Relaxed structures from a DFT study of the etch step (*Si)(*SiH)SiF2 + H2O(g) → (*SiH)SiF2(OH) + *SiH (H2O breaking the Si-Si back bond; once the site has reacted with 1 HF) on Si(110), with one H on each top Si atom

They can include metastable forms, forms that only their symmetry keeps from distorting, and reference structures, such as a clean host or a free molecule. Many lattices were held, and may come from another functional. Learned potentials proposed many of the starting structures, and made any amorphous part.

A slab (2 F, 26 H, 1 O and 60 Si atoms), relaxed in r2SCAN+rVV10 with the first 24 atoms held:
89
Lattice="11.531 0 0 0 10.8715 0 0 0 27.5" pbc="T T F"
H 0 0.874 6
H 3.844 0.874 6
H 7.687 0.874 6
H 1.922 3.203 6
H 5.766 3.203 6
H 9.609 3.203 6
H 0 6.309 6
H 3.844 6.309 6
H 7.687 6.309 6
H 1.922 8.639 6
H 5.766 8.639 6
H 9.609 8.639 6
Si 0 0 7.214
Si 3.844 0 7.214
Si 7.687 0 7.214
Si 1.922 4.077 7.214
Si 5.766 4.077 7.214
Si 9.609 4.077 7.214
Si 0 5.436 7.214
Si 3.844 5.436 7.214
Si 7.687 5.436 7.214
Si 1.922 9.513 7.214
Si 5.766 9.513 7.214
Si 9.609 9.513 7.214
Si 3.856 1.368 9.126
Si 7.676 1.363 9.133
Si 11.521 1.374 9.11
Si 1.925 2.709 9.121
Si 9.597 2.715 9.117
Si 0.002 6.794 9.12
Si 3.853 6.789 9.125
Si 7.685 6.787 9.127
Si 1.929 8.152 9.119
Si 5.77 8.155 9.123
Si 9.607 8.15 9.122
Si 5.765 2.738 9.169
Si 11.518 0.026 11.021
Si 1.927 4.057 11.041
Si 9.602 4.05 11.043
Si 3.846 5.411 11.033
Si 7.682 5.406 11.029
Si 11.528 5.399 11.009
Si 5.777 9.528 11.031
Si 9.601 9.53 11.022
Si 1.916 9.576 10.988
Si 3.864 0.028 11.055
Si 7.689 0.026 11.068
Si 5.769 4.047 11.159
Si 3.777 6.885 12.845
Si 7.683 6.762 12.923
Si 11.518 6.798 12.874
Si 5.768 8.124 12.907
Si 9.597 8.129 12.897
Si 1.857 8.201 12.856
Si 7.69 1.345 13.032
Si 0.008 1.36 12.956
Si 3.898 1.376 13.001
Si 1.945 2.703 12.972
Si 9.617 2.709 12.98
Si 5.812 2.771 13.194
H 4.955 5.002 14.695
Si 1.888 4.128 14.837
Si 9.677 4.125 14.847
Si 0.012 5.491 14.8
Si 3.613 5.678 14.809
Si 5.791 9.421 14.842
Si 9.639 9.432 14.827
Si 1.868 9.468 14.815
Si 3.839 10.71 14.791
Si 11.511 10.84 14.841
Si 7.796 5.496 14.882
Si 7.72 10.748 14.885
Si 6.159 3.886 15.447
H 4.399 1.945 15.914
H 0.031 6.364 16.013
H 3.66 6.518 16.034
H 7.973 6.472 16.002
H 5.745 8.532 16.042
H 1.873 8.569 16.007
H 9.699 8.561 16.038
H 3.8 0.581 16.107
H 11.5 0.81 16.076
F 7.097 2.728 16.094
O 4.551 2.902 16.089
H 1.859 3.345 16.107
H 9.749 3.297 16.086
H 7.763 0.576 16.192
F 5.804 4.687 16.856
H 4.512 3.045 17.045

A slab (2 F, 26 H, 1 O and 60 Si atoms), relaxed in r2SCAN+rVV10 with the first 24 atoms held:
89
Lattice="11.531 0 0 0 10.8715 0 0 0 27.5" pbc="T T F"
H 0 0.874 6
H 3.844 0.874 6
H 7.687 0.874 6
H 1.922 3.203 6
H 5.766 3.203 6
H 9.609 3.203 6
H 0 6.309 6
H 3.844 6.309 6
H 7.687 6.309 6
H 1.922 8.639 6
H 5.766 8.639 6
H 9.609 8.639 6
Si 0 0 7.214
Si 3.844 0 7.214
Si 7.687 0 7.214
Si 1.922 4.077 7.214
Si 5.766 4.077 7.214
Si 9.609 4.077 7.214
Si 0 5.436 7.214
Si 3.844 5.436 7.214
Si 7.687 5.436 7.214
Si 1.922 9.513 7.214
Si 5.766 9.513 7.214
Si 9.609 9.513 7.214
Si 3.845 1.359 9.126
Si 7.689 1.359 9.123
Si 11.523 1.365 9.122
Si 1.921 2.716 9.127
Si 5.766 2.717 9.12
Si 9.604 2.724 9.125
Si 0.002 6.793 9.124
Si 3.845 6.799 9.122
Si 7.689 6.791 9.144
Si 5.77 8.15 9.124
Si 9.613 8.148 9.128
Si 1.92 8.152 9.122
Si 11.524 0.006 11.037
Si 1.925 4.086 11.037
Si 5.762 4.083 11.03
Si 9.608 4.086 11.04
Si 0 5.442 11.048
Si 3.841 5.445 11.039
Si 1.91 9.527 11.024
Si 5.775 9.505 11.041
Si 3.849 10.859 11.035
Si 7.701 10.852 11.026
Si 7.682 5.435 11.079
Si 9.616 9.492 11.055
Si 7.709 1.342 12.93
Si 0.019 1.383 12.942
Si 1.954 2.722 12.947
Si 5.785 2.67 12.895
Si 9.616 2.718 12.942
Si 3.805 6.842 12.928
Si 1.888 8.189 12.944
Si 3.853 1.34 12.95
Si 7.642 6.773 13.03
Si 11.523 6.792 12.975
Si 9.584 8.139 12.993
Si 5.747 8.164 12.974
H 5.835 3.508 14.123
Si 7.687 10.867 14.849
Si 0.009 0.035 14.852
Si 3.842 0 14.878
Si 1.99 4.07 14.862
Si 9.683 4.059 14.857
Si 0.067 5.388 14.861
Si 3.708 5.64 14.92
Si 1.911 9.544 14.866
Si 5.761 9.529 14.883
Si 9.629 9.558 14.877
H 5.039 5.037 15.128
Si 8.002 5.674 15.105
H 8.721 6.738 15.872
H 3.435 6.595 16.027
H 0.005 0.907 16.066
H 3.845 0.892 16.076
H 7.683 0.896 16.052
H 1.992 3.213 16.083
H 9.678 3.166 16.057
H 0.042 6.242 16.087
H 5.783 8.648 16.091
H 1.881 8.676 16.079
H 9.664 8.753 16.131
H 6.664 2.555 16.514
O 6.107 3.308 16.74
Si 6.793 4.771 16.89
F 5.683 5.703 17.529
F 7.954 4.691 17.98

A slab (2 F, 26 H, 1 O and 60 Si atoms), relaxed in r2SCAN+rVV10 with the first 24 atoms held:
89
Lattice="11.531 0 0 0 10.8715 0 0 0 27.5" pbc="T T F"
H 0 0.874 6
H 3.844 0.874 6
H 7.687 0.874 6
H 1.922 3.203 6
H 5.766 3.203 6
H 9.609 3.203 6
H 0 6.309 6
H 3.844 6.309 6
H 7.687 6.309 6
H 1.922 8.639 6
H 5.766 8.639 6
H 9.609 8.639 6
Si 0 0 7.214
Si 3.844 0 7.214
Si 7.687 0 7.214
Si 1.922 4.077 7.214
Si 5.766 4.077 7.214
Si 9.609 4.077 7.214
Si 0 5.436 7.214
Si 3.844 5.436 7.214
Si 7.687 5.436 7.214
Si 1.922 9.513 7.214
Si 5.766 9.513 7.214
Si 9.609 9.513 7.214
Si 3.852 1.365 9.121
Si 7.684 1.363 9.131
Si 11.515 1.376 9.114
Si 1.924 2.71 9.119
Si 9.597 2.726 9.125
Si 0.004 6.79 9.12
Si 3.853 6.792 9.121
Si 7.685 6.785 9.137
Si 9.611 8.142 9.117
Si 1.925 8.151 9.121
Si 5.772 8.154 9.128
Si 5.765 2.73 9.155
Si 3.857 0.011 11.036
Si 11.508 0.028 11.027
Si 1.931 4.064 11.034
Si 0.007 5.408 11.019
Si 3.842 5.435 11.041
Si 5.781 9.524 11.04
Si 9.612 9.497 11.028
Si 1.902 9.575 10.988
Si 7.708 10.867 11.043
Si 5.767 4.061 11.12
Si 9.605 4.065 11.058
Si 7.68 5.421 11.062
Si 3.766 6.942 12.839
Si 0.011 6.787 12.903
Si 9.603 8.09 12.912
Si 1.851 8.244 12.887
Si 3.857 1.337 12.978
Si 7.736 1.29 13.005
Si 0.009 1.36 12.969
Si 5.81 2.646 13.042
Si 1.944 2.71 12.958
Si 9.619 2.717 12.991
Si 7.644 6.772 12.981
Si 5.752 8.186 12.967
H 4.997 4.947 14.341
Si 3.71 5.629 14.726
Si 1.951 4.11 14.841
Si 0.048 5.464 14.83
Si 9.665 9.405 14.822
Si 9.676 4.122 14.883
Si 7.741 5.452 14.936
Si 1.918 9.519 14.85
Si 5.768 9.507 14.916
Si 7.762 10.731 14.889
Si 3.842 10.848 14.886
Si 11.52 10.836 14.86
Si 6.175 3.706 15.14
F 7.117 2.646 15.95
H 0.062 6.345 16.036
H 3.97 6.352 15.998
H 9.711 8.529 16.032
H 1.917 8.593 16.024
H 11.466 0.82 16.084
H 3.774 0.883 16.066
H 2.017 3.309 16.097
H 9.742 3.277 16.109
H 7.751 6.341 16.136
H 5.734 8.59 16.092
H 7.947 0.583 16.166
F 4.999 3.679 16.257
H 6.316 1.418 17.386
O 5.872 0.701 17.856
H 5.038 1.09 18.138

A slab (2 F, 26 H, 1 O and 60 Si atoms), relaxed in r2SCAN+rVV10 with the first 24 atoms held:
89
Lattice="11.531 0 0 0 10.8715 0 0 0 27.5" pbc="T T F"
H 0 0.874 6
H 3.844 0.874 6
H 7.687 0.874 6
H 1.922 3.203 6
H 5.766 3.203 6
H 9.609 3.203 6
H 0 6.309 6
H 3.844 6.309 6
H 7.687 6.309 6
H 1.922 8.639 6
H 5.766 8.639 6
H 9.609 8.639 6
Si 0 0 7.214
Si 3.844 0 7.214
Si 7.687 0 7.214
Si 1.922 4.077 7.214
Si 5.766 4.077 7.214
Si 9.609 4.077 7.214
Si 0 5.436 7.214
Si 3.844 5.436 7.214
Si 7.687 5.436 7.214
Si 1.922 9.513 7.214
Si 5.766 9.513 7.214
Si 9.609 9.513 7.214
Si 3.851 1.365 9.123
Si 7.684 1.362 9.132
Si 11.515 1.375 9.113
Si 1.922 2.709 9.118
Si 9.598 2.726 9.125
Si 0.003 6.79 9.121
Si 3.851 6.792 9.12
Si 7.685 6.785 9.136
Si 9.611 8.143 9.118
Si 1.924 8.153 9.121
Si 5.771 8.153 9.124
Si 5.764 2.73 9.154
Si 3.855 0.014 11.041
Si 11.507 0.031 11.029
Si 1.926 4.061 11.033
Si 0.006 5.412 11.023
Si 3.836 5.43 11.034
Si 5.779 9.526 11.032
Si 9.612 9.499 11.03
Si 1.901 9.578 10.989
Si 7.707 10.869 11.048
Si 5.766 4.063 11.117
Si 9.607 4.062 11.059
Si 7.683 5.416 11.058
Si 3.754 6.931 12.832
Si 0.01 6.794 12.908
Si 9.602 8.1 12.919
Si 5.748 8.158 12.934
Si 1.851 8.25 12.89
Si 3.855 1.34 12.987
Si 7.73 1.294 13.01
Si 0.009 1.36 12.972
Si 1.941 2.713 12.96
Si 5.805 2.652 13.04
Si 9.618 2.718 12.996
Si 7.652 6.769 12.973
H 5.005 4.969 14.365
Si 3.704 5.632 14.728
Si 1.951 4.105 14.848
Si 0.055 5.468 14.833
Si 9.66 9.419 14.832
Si 9.684 4.128 14.885
Si 7.751 5.459 14.931
Si 1.917 9.523 14.859
Si 5.763 9.474 14.866
Si 7.74 10.725 14.89
Si 3.855 10.837 14.888
Si 11.521 10.844 14.868
Si 6.2 3.704 15.134
F 7.142 2.642 15.914
H 0.066 6.349 16.039
H 3.944 6.373 15.994
H 9.704 8.539 16.039
H 1.906 8.586 16.023
H 3.855 0.84 16.1
H 11.47 0.831 16.089
H 2.013 3.299 16.099
H 9.745 3.286 16.113
H 7.749 6.348 16.131
H 5.735 8.571 16.056
H 7.829 0.548 16.195
F 5.031 3.696 16.27
H 3.93 2.999 17.781
O 3.199 2.737 18.352
H 3.611 2.524 19.193

A slab (2 F, 26 H, 1 O and 60 Si atoms), relaxed in r2SCAN+rVV10 with the first 24 atoms held:
89
Lattice="11.531 0 0 0 10.8715 0 0 0 27.5" pbc="T T F"
H 0 0.874 6
H 3.844 0.874 6
H 7.687 0.874 6
H 1.922 3.203 6
H 5.766 3.203 6
H 9.609 3.203 6
H 0 6.309 6
H 3.844 6.309 6
H 7.687 6.309 6
H 1.922 8.639 6
H 5.766 8.639 6
H 9.609 8.639 6
Si 0 0 7.214
Si 3.844 0 7.214
Si 7.687 0 7.214
Si 1.922 4.077 7.214
Si 5.766 4.077 7.214
Si 9.609 4.077 7.214
Si 0 5.436 7.214
Si 3.844 5.436 7.214
Si 7.687 5.436 7.214
Si 1.922 9.513 7.214
Si 5.766 9.513 7.214
Si 9.609 9.513 7.214
Si 3.843 1.359 9.125
Si 7.689 1.359 9.123
Si 11.523 1.364 9.122
Si 1.92 2.718 9.126
Si 5.765 2.717 9.121
Si 9.604 2.723 9.124
Si 0.002 6.793 9.125
Si 3.845 6.797 9.123
Si 7.689 6.791 9.144
Si 5.769 8.149 9.123
Si 9.612 8.148 9.128
Si 1.921 8.152 9.122
Si 11.525 0.006 11.038
Si 1.924 4.085 11.038
Si 5.761 4.081 11.032
Si 9.608 4.085 11.04
Si -0.001 5.442 11.048
Si 3.841 5.443 11.041
Si 1.91 9.525 11.027
Si 5.773 9.505 11.039
Si 3.848 10.86 11.035
Si 7.7 10.851 11.026
Si 7.681 5.433 11.078
Si 9.616 9.493 11.055
Si 7.707 1.339 12.931
Si 0.018 1.381 12.944
Si 1.953 2.722 12.948
Si 5.785 2.668 12.899
Si 9.614 2.716 12.941
Si 3.808 6.837 12.932
Si 1.889 8.184 12.946
Si 3.852 1.34 12.952
Si 7.641 6.774 13.025
Si 11.522 6.789 12.978
Si 9.584 8.139 12.992
Si 5.746 8.164 12.972
H 5.834 3.505 14.129
Si 0.009 0.031 14.853
Si 1.985 4.068 14.864
Si 9.675 4.056 14.855
Si 0.06 5.383 14.863
Si 3.703 5.638 14.926
Si 1.91 9.541 14.866
Si 5.76 9.526 14.882
Si 9.628 9.555 14.877
Si 3.841 10.869 14.878
Si 7.686 10.865 14.851
H 5.027 5.024 15.147
Si 8.004 5.68 15.1
H 8.734 6.744 15.855
H 3.424 6.596 16.029
H 0.004 0.902 16.067
H 3.844 0.888 16.077
H 7.681 0.889 16.057
H 1.991 3.208 16.084
H 9.665 3.164 16.055
H 0.033 6.238 16.088
H 5.782 8.645 16.089
H 1.881 8.672 16.079
H 9.664 8.749 16.13
H 6.681 2.573 16.57
O 6.118 3.33 16.765
Si 6.801 4.797 16.897
F 5.69 5.737 17.524
F 7.965 4.731 17.985

A slab (2 F, 26 H, 1 O and 60 Si atoms), relaxed in r2SCAN+rVV10 with the first 24 atoms held:
89
Lattice="11.531 0 0 0 10.8715 0 0 0 27.5" pbc="T T F"
H 0 0.874 6
H 3.844 0.874 6
H 7.687 0.874 6
H 1.922 3.203 6
H 5.766 3.203 6
H 9.609 3.203 6
H 0 6.309 6
H 3.844 6.309 6
H 7.687 6.309 6
H 1.922 8.639 6
H 5.766 8.639 6
H 9.609 8.639 6
Si 0 0 7.214
Si 3.844 0 7.214
Si 7.687 0 7.214
Si 1.922 4.077 7.214
Si 5.766 4.077 7.214
Si 9.609 4.077 7.214
Si 0 5.436 7.214
Si 3.844 5.436 7.214
Si 7.687 5.436 7.214
Si 1.922 9.513 7.214
Si 5.766 9.513 7.214
Si 9.609 9.513 7.214
Si 3.844 1.359 9.125
Si 7.688 1.359 9.124
Si 11.523 1.365 9.121
Si 1.92 2.717 9.126
Si 5.765 2.717 9.122
Si 9.604 2.723 9.124
Si 0.002 6.793 9.125
Si 3.845 6.797 9.122
Si 7.689 6.79 9.144
Si 5.77 8.149 9.123
Si 9.612 8.148 9.128
Si 1.921 8.152 9.122
Si 11.524 0.007 11.036
Si 1.924 4.084 11.037
Si 5.761 4.078 11.037
Si 9.608 4.084 11.04
Si 3.841 5.441 11.039
Si 11.53 5.44 11.046
Si 1.91 9.527 11.025
Si 5.775 9.506 11.038
Si 3.849 10.86 11.035
Si 7.7 10.854 11.028
Si 7.68 5.432 11.078
Si 9.615 9.493 11.054
Si 7.708 1.334 12.939
Si 0.017 1.381 12.942
Si 1.953 2.719 12.944
Si 5.789 2.668 12.907
Si 9.612 2.713 12.94
Si 3.807 6.842 12.924
Si 1.887 8.186 12.942
Si 3.855 1.34 12.952
Si 7.641 6.776 13.023
Si 11.521 6.79 12.974
Si 9.585 8.14 12.991
Si 5.746 8.167 12.973
H 5.836 3.504 14.137
Si 0.007 0.029 14.849
Si 7.688 0.003 14.87
Si 9.68 4.044 14.86
Si 1.985 4.069 14.856
Si 0.058 5.382 14.857
Si 3.696 5.647 14.918
Si 1.91 9.541 14.861
Si 5.766 9.53 14.882
Si 9.623 9.557 14.874
Si 3.843 10.867 14.877
H 5.024 5.047 15.148
Si 8.025 5.684 15.096
H 8.76 6.75 15.842
H 3.406 6.603 16.02
H 0.005 0.899 16.063
H 3.839 0.885 16.077
H 7.676 0.9 16.064
H 1.994 3.215 16.08
H 9.681 3.157 16.06
H 0.036 6.235 16.084
H 5.776 8.643 16.085
H 1.879 8.673 16.075
H 9.674 8.747 16.126
F 6.08 3.487 16.732
Si 6.799 4.899 16.915
F 5.678 5.857 17.52
O 7.978 4.74 18.024
H 7.75 4.495 18.925

A slab (2 F, 26 H, 1 O and 60 Si atoms), relaxed in r2SCAN+rVV10 with the first 24 atoms held:
89
Lattice="11.531 0 0 0 10.8715 0 0 0 27.5" pbc="T T F"
H 0 0.874 6
H 3.844 0.874 6
H 7.687 0.874 6
H 1.922 3.203 6
H 5.766 3.203 6
H 9.609 3.203 6
H 0 6.309 6
H 3.844 6.309 6
H 7.687 6.309 6
H 1.922 8.639 6
H 5.766 8.639 6
H 9.609 8.639 6
Si 0 0 7.214
Si 3.844 0 7.214
Si 7.687 0 7.214
Si 1.922 4.077 7.214
Si 5.766 4.077 7.214
Si 9.609 4.077 7.214
Si 0 5.436 7.214
Si 3.844 5.436 7.214
Si 7.687 5.436 7.214
Si 1.922 9.513 7.214
Si 5.766 9.513 7.214
Si 9.609 9.513 7.214
Si 3.844 1.359 9.126
Si 7.688 1.359 9.124
Si 11.524 1.365 9.121
Si 1.92 2.717 9.126
Si 5.765 2.718 9.124
Si 9.604 2.723 9.124
Si 0.002 6.793 9.125
Si 3.845 6.797 9.123
Si 7.689 6.79 9.143
Si 5.769 8.149 9.123
Si 9.612 8.148 9.127
Si 1.921 8.152 9.123
Si 11.526 0.006 11.035
Si 1.924 4.085 11.037
Si 5.762 4.079 11.04
Si 9.608 4.084 11.04
Si -0.001 5.44 11.047
Si 3.842 5.442 11.041
Si 1.911 9.525 11.027
Si 5.774 9.505 11.038
Si 3.849 10.86 11.035
Si 7.699 10.853 11.027
Si 7.681 5.434 11.078
Si 9.616 9.495 11.051
Si 7.706 1.332 12.937
Si 0.017 1.38 12.941
Si 1.952 2.718 12.943
Si 5.788 2.668 12.911
Si 9.611 2.71 12.938
Si 3.81 6.838 12.93
Si 1.89 8.183 12.945
Si 3.854 1.34 12.953
Si 7.644 6.784 13.018
Si 11.52 6.79 12.974
Si 9.588 8.145 12.988
Si 5.745 8.169 12.974
H 5.838 3.499 14.146
Si 0.008 0.031 14.849
Si 7.687 0.004 14.871
Si 9.67 4.041 14.857
Si 1.979 4.066 14.856
Si 0.051 5.376 14.854
Si 3.692 5.641 14.926
Si 1.911 9.541 14.863
Si 5.766 9.531 14.883
Si 9.624 9.56 14.872
Si 3.842 10.868 14.878
Si 8.016 5.683 15.087
H 5.014 5.034 15.173
H 8.776 6.742 15.828
H 3.393 6.599 16.024
H 0.006 0.902 16.063
H 3.837 0.887 16.078
H 7.677 0.902 16.064
H 1.985 3.209 16.079
H 9.669 3.158 16.061
H 0.028 6.227 16.084
H 5.776 8.643 16.086
H 1.878 8.674 16.077
H 9.675 8.748 16.123
F 6.106 3.563 16.836
Si 6.818 4.975 16.954
F 5.737 6.016 17.482
O 7.928 4.742 18.122
H 8.464 5.488 18.401

A slab (2 F, 26 H, 1 O and 60 Si atoms), relaxed in r2SCAN+rVV10 with the first 24 atoms held:
89
Lattice="11.531 0 0 0 10.8715 0 0 0 27.5" pbc="T T F"
H 0 0.874 6
H 3.844 0.874 6
H 7.687 0.874 6
H 1.922 3.203 6
H 5.766 3.203 6
H 9.609 3.203 6
H 0 6.31 6
H 3.844 6.31 6
H 7.687 6.31 6
H 1.922 8.639 6
H 5.766 8.639 6
H 9.609 8.639 6
Si 0 0 7.214
Si 3.844 0 7.214
Si 7.687 0 7.214
Si 1.922 4.077 7.214
Si 5.766 4.077 7.214
Si 9.609 4.077 7.214
Si 0 5.436 7.214
Si 3.844 5.436 7.214
Si 7.687 5.436 7.214
Si 1.922 9.513 7.214
Si 5.766 9.513 7.214
Si 9.609 9.513 7.214
Si 3.844 1.36 9.126
Si 7.688 1.359 9.124
Si 11.523 1.364 9.122
Si 1.92 2.717 9.127
Si 5.765 2.717 9.122
Si 9.604 2.723 9.124
Si 0.002 6.793 9.125
Si 3.845 6.797 9.123
Si 7.689 6.791 9.144
Si 5.769 8.149 9.123
Si 9.612 8.149 9.128
Si 1.921 8.152 9.122
Si 11.526 0.006 11.038
Si 1.924 4.084 11.039
Si 5.761 4.081 11.034
Si 9.608 4.085 11.04
Si 0 5.442 11.048
Si 3.841 5.443 11.042
Si 1.911 9.525 11.027
Si 5.774 9.505 11.039
Si 3.848 10.86 11.035
Si 7.7 10.852 11.027
Si 7.682 5.434 11.078
Si 9.616 9.493 11.055
Si 7.707 1.339 12.932
Si 0.019 1.381 12.944
Si 1.954 2.721 12.948
Si 5.784 2.669 12.902
Si 9.615 2.715 12.94
Si 3.808 6.837 12.934
Si 1.89 8.185 12.946
Si 3.853 1.339 12.952
Si 7.643 6.776 13.024
Si 11.523 6.789 12.978
Si 9.586 8.14 12.993
Si 5.747 8.164 12.972
H 5.831 3.504 14.134
Si 0.009 0.033 14.853
Si 1.99 4.067 14.864
Si 9.68 4.055 14.853
Si 0.064 5.382 14.862
Si 3.705 5.64 14.93
Si 1.91 9.541 14.866
Si 5.76 9.526 14.882
Si 9.628 9.557 14.878
Si 3.841 10.868 14.878
Si 7.686 10.866 14.853
Si 8.012 5.683 15.096
H 5.032 5.036 15.157
H 8.749 6.747 15.846
H 3.419 6.599 16.031
H 0.004 0.904 16.067
H 3.845 0.888 16.077
H 7.678 0.892 16.058
H 1.993 3.208 16.084
H 9.668 3.164 16.054
H 0.035 6.235 16.088
H 5.782 8.644 16.088
H 1.878 8.673 16.08
H 9.664 8.751 16.132
H 6.657 2.592 16.596
O 6.108 3.361 16.787
Si 6.815 4.817 16.903
F 5.727 5.78 17.533
F 7.989 4.736 17.98
